Relaxed surfaces of Bi4TeS5 (P21/m)

Miller indices refer to the conventional cell with roughly a = 11.5 Å, b = 4.0 Å, c = 11.2 Å, beta = 90.3°. A slab's termination, or an adsorbate's site, needn't be the most stable one. Unless it was free, the lattice is the bulk crystal's, which may come from another functional.

A (100) slab (8 Bi, 10 S and 2 Te atoms), relaxed in r2SCAN+rVV10 with the first 6 atoms held:
20
Lattice="4.0438 0 0 0 11.2626 0 0 0 25.5617" pbc="T T F"
S 3.033 5.107 11.117
Bi 3.033 0.484 11.522
S 1.011 2.239 12.184
Te 3.033 8.079 12.869
Bi 1.011 6.049 13.77
S 1.011 10.83 14.246
S 3.033 9.298 7.229
Bi 1.011 10.926 7.989
S 1.011 6.288 8.19
S 3.033 1.592 9.172
Bi 3.033 7.538 9.319
Bi 1.011 3.755 10.001
S 1.011 9.944 10.32
S 3.033 4.264 15.101
Bi 3.033 9.517 15.448
Bi 1.011 1.926 15.987
S 1.011 7.303 16.061
S 3.033 0.67 17.155
Bi 3.033 5.431 17.365
Te 1.011 3.607 18.561

A (10-1) slab (16 Bi, 20 S and 4 Te atoms), relaxed in r2SCAN+rVV10 with the first 22 atoms held:
40
Lattice="4.0438 0 0 0 16.3919 0 0 0 31.6394" pbc="T T F"
S 1.011 13.144 11.566
S 3.033 3.248 11.974
S 1.011 6.839 12.5
Bi 1.011 1.552 12.776
Bi 1.011 9.356 13.204
S 3.033 15.786 13.169
Bi 1.011 13.649 14.221
S 3.033 11.918 14.37
Bi 3.033 5.673 14.536
S 3.033 2.873 15.328
Te 3.033 8.593 15.289
S 1.011 5.692 16.311
Te 1.011 16.364 16.35
Bi 1.011 2.892 17.104
S 1.011 13.039 17.269
Bi 3.033 11.308 17.418
Bi 3.033 15.601 18.436
S 1.011 9.171 18.471
Bi 3.033 7.013 18.863
S 3.033 1.726 19.139
S 1.011 5.317 19.665
S 3.033 11.813 20.073
Te 1.011 8.234 8.13
S 3.033 12.444 8.32
S 1.011 4.534 9.086
Bi 3.033 2.89 9.419
Bi 1.011 11.109 9.368
Bi 3.033 7.298 10.145
S 1.011 0.596 10.35
Bi 3.033 14.824 10.74
S 3.033 9.672 11.176
S 1.011 15.285 20.464
Bi 1.011 10.133 20.9
S 3.033 7.969 21.289
Bi 1.011 1.267 21.495
Bi 1.011 5.675 22.22
Bi 3.033 13.848 22.271
S 3.033 4.031 22.553
S 1.011 12.513 23.32
Te 3.033 0.331 23.509

A (20-1) slab (16 Bi, 20 S and 4 Te atoms), relaxed in r2SCAN+rVV10 with the first 20 atoms held:
40
Lattice="4.0438 0 0 0 25.5369 0 0 0 24.3337" pbc="T T F"
Bi 1.011 11.042 10.344
Bi 3.033 7.127 10.44
Te 3.033 17.025 10.432
S 1.011 13.949 10.48
S 3.033 20.47 10.615
S 3.033 24.519 10.702
S 3.033 3.016 10.791
Bi 1.011 1.153 11.014
Bi 1.011 22.159 11.022
S 3.033 9.291 11.905
S 1.011 6.254 12.428
Bi 3.033 14.393 13.32
Bi 3.033 18.924 13.311
S 1.011 12.53 13.543
S 1.011 16.563 13.632
S 1.011 20.613 13.719
S 3.033 1.597 13.853
Bi 1.011 8.419 13.894
Te 1.011 24.058 13.902
Bi 3.033 4.503 13.989
S 1.011 15.877 7.15
Bi 3.033 3.387 8.226
Bi 3.033 24.361 8.177
S 1.011 22.55 8.325
S 1.011 0.996 8.423
S 1.011 5.043 8.391
Bi 1.011 17.934 8.529
S 3.033 11.601 8.625
Te 1.011 8.518 8.703
Bi 3.033 14.363 8.752
Bi 1.011 1.183 15.581
Te 3.033 7.028 15.631
S 1.011 3.945 15.709
Bi 3.033 23.148 15.805
S 3.033 10.503 15.943
S 3.033 14.549 15.911
S 3.033 18.533 16.009
Bi 1.011 12.159 16.107
Bi 1.011 16.722 16.157
S 3.033 25.205 17.184

A (301) slab (24 Bi, 30 S and 6 Te atoms), relaxed in r2SCAN+rVV10 with the first 22 atoms held:
60
Lattice="4.0438 0 0 0 35.6629 0 0 0 25.6968" pbc="T T F"
S 1.011 5.332 11.022
S 3.033 8.379 10.952
S 1.011 29.859 11.363
S 1.011 13.253 11.734
S 3.033 16.312 11.674
S 1.011 25.917 11.915
Bi 3.033 28.254 12.122
Bi 1.011 10.229 12.453
Bi 3.033 23.87 12.64
Bi 3.033 6.591 12.818
Te 1.011 21.657 12.82
Te 3.033 2.684 12.877
Bi 1.011 17.75 12.879
Bi 1.011 0.471 13.056
Bi 3.033 14.112 13.243
Bi 1.011 31.75 13.574
S 3.033 34.086 13.782
S 1.011 8.029 14.023
S 3.033 11.088 13.963
S 3.033 30.145 14.334
S 1.011 15.962 14.744
S 3.033 19.009 14.675
S 1.011 20.146 7.275
S 3.033 33.564 7.519
Te 1.011 12.714 7.709
Bi 3.033 18.337 7.924
S 1.011 2.524 7.958
S 3.033 5.69 7.957
S 1.011 16.46 8.433
Bi 1.011 35.422 8.716
Bi 3.033 14.338 9.006
Te 3.033 27.78 9.047
Bi 1.011 7.049 9.166
Bi 1.011 25.613 9.378
Bi 3.033 3.421 9.466
Bi 3.033 32.058 9.463
Bi 1.011 21.206 9.737
S 3.033 23.491 10.015
S 3.033 0.476 10.333
S 3.033 19.464 10.356
S 1.011 33.305 10.677
S 3.033 26.699 15.02
S 1.011 4.877 15.341
S 1.011 23.865 15.364
S 1.011 0.85 15.681
Bi 3.033 3.135 15.96
Bi 1.011 20.92 16.231
Bi 1.011 27.946 16.233
Bi 3.033 34.391 16.319
Bi 3.033 17.292 16.531
Bi 1.011 10.003 16.691
Te 1.011 32.224 16.65
Bi 3.033 24.582 16.981
S 3.033 7.881 17.264
S 1.011 18.651 17.74
S 3.033 21.817 17.739
Bi 1.011 6.004 17.773
Te 3.033 11.627 17.988
S 1.011 26.44 18.178
S 3.033 4.195 18.422

A (100) slab (8 Bi, 10 S and 2 Te atoms), relaxed in r2SCAN+rVV10 with the first 8 atoms held:
20
Lattice="4.0438 0 0 0 11.2626 0 0 0 25.7093" pbc="T T F"
Bi 1.011 5.92 11.024
S 1.011 10.701 11.5
S 3.033 4.228 12.386
Bi 3.033 9.437 12.747
Bi 1.011 1.954 12.962
S 1.011 7.163 13.324
S 3.033 0.691 14.209
Bi 3.033 5.471 14.685
S 1.011 0.002 7.382
Bi 1.011 3.319 7.517
S 3.033 4.911 7.99
Bi 3.033 0.234 9.113
S 1.011 2.33 9.845
Te 3.033 7.945 10.054
Te 1.011 3.446 15.655
S 3.033 9.062 15.864
Bi 1.011 11.157 16.596
S 1.011 6.481 17.719
Bi 3.033 8.073 18.192
S 3.033 0.126 18.327

A (100) slab (16 Bi, 20 S and 4 Te atoms), relaxed in r2SCAN+rVV10 with the first 23 atoms held:
40
Lattice="4.0438 0 0 0 11.2626 0 0 0 37.3485" pbc="T T F"
S 1.011 2.239 12.184
Te 3.033 8.079 12.869
Bi 1.011 6.049 13.77
S 1.011 10.83 14.246
S 3.033 4.357 15.132
Bi 3.033 9.566 15.493
Bi 1.011 2.083 15.708
S 1.011 7.292 16.069
S 3.033 0.82 16.955
Bi 3.033 5.6 17.431
Te 1.011 3.57 18.332
S 3.033 9.41 19.017
Bi 1.011 11.165 19.679
S 1.011 6.542 20.084
S 3.033 1.684 20.958
Bi 3.033 7.852 21.225
Bi 1.011 3.926 21.763
S 1.011 10.094 22.03
S 3.033 5.236 22.904
Bi 3.033 0.613 23.309
S 1.011 2.368 23.971
Te 3.033 8.208 24.656
Bi 1.011 6.178 25.557
S 3.033 9.261 7.26
Bi 1.011 10.899 7.994
S 1.011 6.266 8.226
S 3.033 1.568 9.169
Bi 3.033 7.512 9.367
Bi 1.011 3.748 9.992
S 1.011 9.93 10.334
S 3.033 5.055 11.142
Bi 3.033 0.467 11.52
S 1.011 11.021 26.08
S 3.033 4.417 26.903
Bi 3.033 9.684 27.241
Bi 1.011 2.086 27.829
S 1.011 7.447 27.841
S 3.033 0.823 28.987
Bi 3.033 5.602 29.16
Te 1.011 3.791 30.385
